Relaxed structures: P63/mmc Nb4AlC3(0001) on Im-3m W(110)

5 cells of Nb4AlC3(0001) on 6 of W(110), with [1-100] along [1-1-1]; the film is strained by +0.8% and −1.3% in the plane and +0.4% along its normal. The learned potential PET-MAD placed the film on the substrate, for up to three pairs of terminations. DFT then relaxed up to 6 Å on each side of the interface, with the rest of the substrate held and the rest of the film rigid, and the same atoms of each slab alone.

The interface (5 Al, 15 C, 20 Nb and 36 W atoms), relaxed in r2SCAN+rVV10:
76
Lattice="5.4713 0 0 -2.7356 7.7376 0 0 0 38.4" pbc="T T F"
W 0.913 1.292 7.492
W 3.648 1.292 7.492
W 0.001 3.872 7.492
W 2.737 3.872 7.492
W -0.911 6.451 7.492
W 1.825 6.451 7.492
W 0.001 0.001 9.644
W 2.737 0.001 9.644
W -0.911 2.58 9.644
W 1.825 2.58 9.644
W -1.823 5.16 9.644
W 0.913 5.16 9.644
W 0.912 1.29 11.871
W 3.648 1.29 11.871
W 0 3.869 11.871
W 2.736 3.869 11.871
W -0.912 6.448 11.871
W 1.824 6.448 11.871
W -0.911 2.578 14.103
W 1.824 2.578 14.104
W -1.823 5.158 14.096
W 0.911 5.159 14.107
W -0.001 7.737 14.097
W 2.736 7.734 14.108
W 0.926 1.281 16.335
W 3.658 1.283 16.339
W -0.012 3.874 16.331
W 2.731 3.871 16.334
W -0.912 6.448 16.348
W 1.825 6.446 16.328
W 1.858 2.651 18.534
W 2.781 0.006 18.58
W 4.55 2.504 18.552
W 3.612 5.145 18.573
W 0.848 5.155 18.561
W -2.678 7.723 18.576
Nb -0.893 3.521 21.048
Nb -0.903 6.534 21.019
Nb 4.516 0.384 21.097
Nb 1.783 1.8 21.059
Nb 1.892 4.994 21.077
C 2.748 3.418 22.225
C 2.738 6.573 22.248
C 2.729 0.337 22.292
C -0.015 1.92 22.256
C 0.043 5.011 22.266
Nb 0.925 3.443 23.544
Nb 0.913 0.353 23.562
Nb 3.656 1.92 23.55
Nb 3.663 5.016 23.56
Nb 0.919 6.544 23.554
C 4.583 0.361 24.903
C 1.845 1.907 24.901
C -0.889 3.456 24.895
C 1.851 4.998 24.898
C -0.895 6.544 24.902
Nb 2.766 0.359 26.223
Nb 0.03 1.906 26.223
Nb 2.766 3.454 26.223
Nb 0.03 5.001 26.223
Nb 2.766 6.549 26.223
C 0.947 0.358 27.525
C 3.682 1.906 27.525
C 0.947 3.453 27.525
C 3.682 5.001 27.525
C 0.947 6.548 27.525
Nb 4.6 0.359 28.703
Nb 1.865 1.907 28.703
Nb -0.871 3.454 28.703
Nb 1.865 5.002 28.703
Nb -0.871 6.549 28.703
Al 2.799 0.359 30.914
Al 0.063 1.906 30.914
Al 2.799 3.454 30.914
Al 0.063 5.001 30.914
Al 2.799 6.549 30.914

The strained slab of P63/mmc Nb4AlC3(0001) alone (5 Al, 15 C and 20 Nb atoms), relaxed in r2SCAN+rVV10:
40
Lattice="5.4713 0 0 -2.7356 7.7376 0 0 0 23.04" pbc="T T F"
Nb 4.582 0.344 6.617
Nb 1.846 1.891 6.617
Nb -0.889 3.439 6.617
Nb 1.846 4.986 6.617
Nb -0.889 6.534 6.617
C 2.761 0.342 7.748
C 0.025 1.89 7.748
C 2.761 3.437 7.748
C 0.025 4.985 7.748
C 2.761 6.532 7.748
Nb 0.939 0.342 9.079
Nb 3.674 1.889 9.079
Nb 0.939 3.437 9.079
Nb 3.674 4.984 9.079
Nb 0.939 6.532 9.079
C 4.595 0.341 10.42
C 1.859 1.889 10.42
C -0.877 3.436 10.42
C 1.859 4.984 10.42
C -0.877 6.531 10.42
Nb 2.776 0.341 11.745
Nb 0.04 1.888 11.745
Nb 2.776 3.436 11.745
Nb 0.04 4.983 11.745
Nb 2.776 6.531 11.745
C 0.957 0.34 13.047
C 3.692 1.888 13.047
C 0.957 3.435 13.047
C 3.692 4.983 13.047
C 0.957 6.53 13.047
Nb 4.61 0.342 14.226
Nb 1.875 1.889 14.226
Nb -0.861 3.437 14.226
Nb 1.875 4.984 14.226
Nb -0.861 6.532 14.226
Al 2.809 0.341 16.437
Al 0.073 1.889 16.437
Al 2.809 3.436 16.437
Al 0.073 4.984 16.437
Al 2.809 6.531 16.437

The interface (5 Al, 15 C, 20 Nb and 36 W atoms), relaxed in r2SCAN+rVV10:
76
Lattice="5.4713 0 0 -2.7356 7.7376 0 0 0 38.4" pbc="T T F"
W 0.913 1.292 7.651
W 3.648 1.292 7.651
W 0.001 3.872 7.651
W 2.737 3.872 7.651
W -0.911 6.451 7.651
W 1.825 6.451 7.651
W 0.001 0.001 9.802
W 2.737 0.001 9.802
W -0.911 2.58 9.802
W 1.825 2.58 9.802
W -1.823 5.16 9.802
W 0.913 5.16 9.802
W 0.912 1.29 12.03
W 3.648 1.29 12.03
W 0 3.869 12.03
W 2.736 3.869 12.03
W -0.912 6.448 12.03
W 1.824 6.448 12.03
W 1.821 2.581 14.262
W 4.558 2.58 14.261
W -1.824 5.157 14.264
W 0.911 5.156 14.263
W -0.002 7.734 14.26
W 2.735 7.732 14.262
W 0.91 1.286 16.469
W 3.645 1.286 16.486
W -0.019 3.874 16.511
W 2.724 3.877 16.498
W -0.898 6.435 16.509
W 1.829 6.434 16.497
W -2.686 7.735 18.648
W 2.784 0.047 18.705
W 4.5 2.522 18.705
W 1.766 2.573 18.653
W 3.642 5.126 18.774
W 0.911 5.182 18.777
Al 0.914 1.288 20.865
Al 2.511 3.707 20.886
Al -0.213 3.828 20.911
Al -0.735 6.456 20.916
Al 2.018 6.651 20.888
Nb 3.644 1.301 23.165
Nb 0.941 2.831 23.244
Nb 3.667 4.428 23.242
Nb 0.874 5.903 23.237
Nb -1.86 7.493 23.24
C -0.047 1.305 24.409
C 2.766 2.836 24.407
C -0.007 4.367 24.445
C 2.711 5.942 24.433
C 0.005 7.498 24.382
Nb 1.813 1.287 25.702
Nb -0.925 2.837 25.712
Nb 1.812 4.383 25.718
Nb -0.927 5.949 25.726
Nb 1.797 7.489 25.707
C 3.628 1.294 27.058
C 0.893 2.841 27.058
C 3.628 4.389 27.058
C 0.893 5.937 27.058
C -1.843 7.484 27.058
Nb -0.029 1.297 28.357
Nb 2.707 2.844 28.357
Nb -0.029 4.392 28.357
Nb 2.707 5.939 28.357
Nb -0.029 7.487 28.357
C 1.791 1.294 29.735
C -0.945 2.841 29.735
C 1.791 4.389 29.735
C -0.945 5.936 29.735
C 1.791 7.484 29.735
Nb 3.607 1.294 30.847
Nb 0.872 2.841 30.847
Nb 3.607 4.389 30.847
Nb 0.872 5.936 30.847
Nb -1.864 7.484 30.847

The strained slab of P63/mmc Nb4AlC3(0001) alone (5 Al, 15 C and 20 Nb atoms), relaxed in r2SCAN+rVV10:
40
Lattice="5.4713 0 0 -2.7356 7.7376 0 0 0 23.04" pbc="T T F"
Al 1.812 1.252 6.578
Al -0.924 2.8 6.579
Al 1.814 4.346 6.579
Al -0.924 5.895 6.578
Al 1.812 7.442 6.579
Nb 3.619 1.251 8.813
Nb 0.883 2.799 8.813
Nb 3.619 4.346 8.813
Nb 0.884 5.894 8.813
Nb -1.852 7.441 8.813
C -0.033 1.251 10.015
C 2.703 2.799 10.014
C -0.032 4.346 10.014
C 2.703 5.894 10.015
C -0.033 7.441 10.014
Nb 1.782 1.248 11.31
Nb -0.954 2.796 11.31
Nb 1.782 4.343 11.31
Nb -0.954 5.891 11.31
Nb 1.781 7.438 11.31
C 3.603 1.249 12.648
C 0.868 2.796 12.648
C 3.603 4.344 12.648
C 0.868 5.891 12.648
C -1.868 7.439 12.648
Nb -0.054 1.252 13.947
Nb 2.682 2.799 13.947
Nb -0.054 4.347 13.947
Nb 2.682 5.894 13.947
Nb -0.054 7.442 13.947
C 1.766 1.249 15.325
C -0.97 2.796 15.325
C 1.766 4.344 15.325
C -0.97 5.891 15.325
C 1.766 7.439 15.325
Nb 3.582 1.248 16.437
Nb 0.847 2.796 16.437
Nb 3.582 4.344 16.437
Nb 0.847 5.891 16.437
Nb -1.889 7.439 16.437
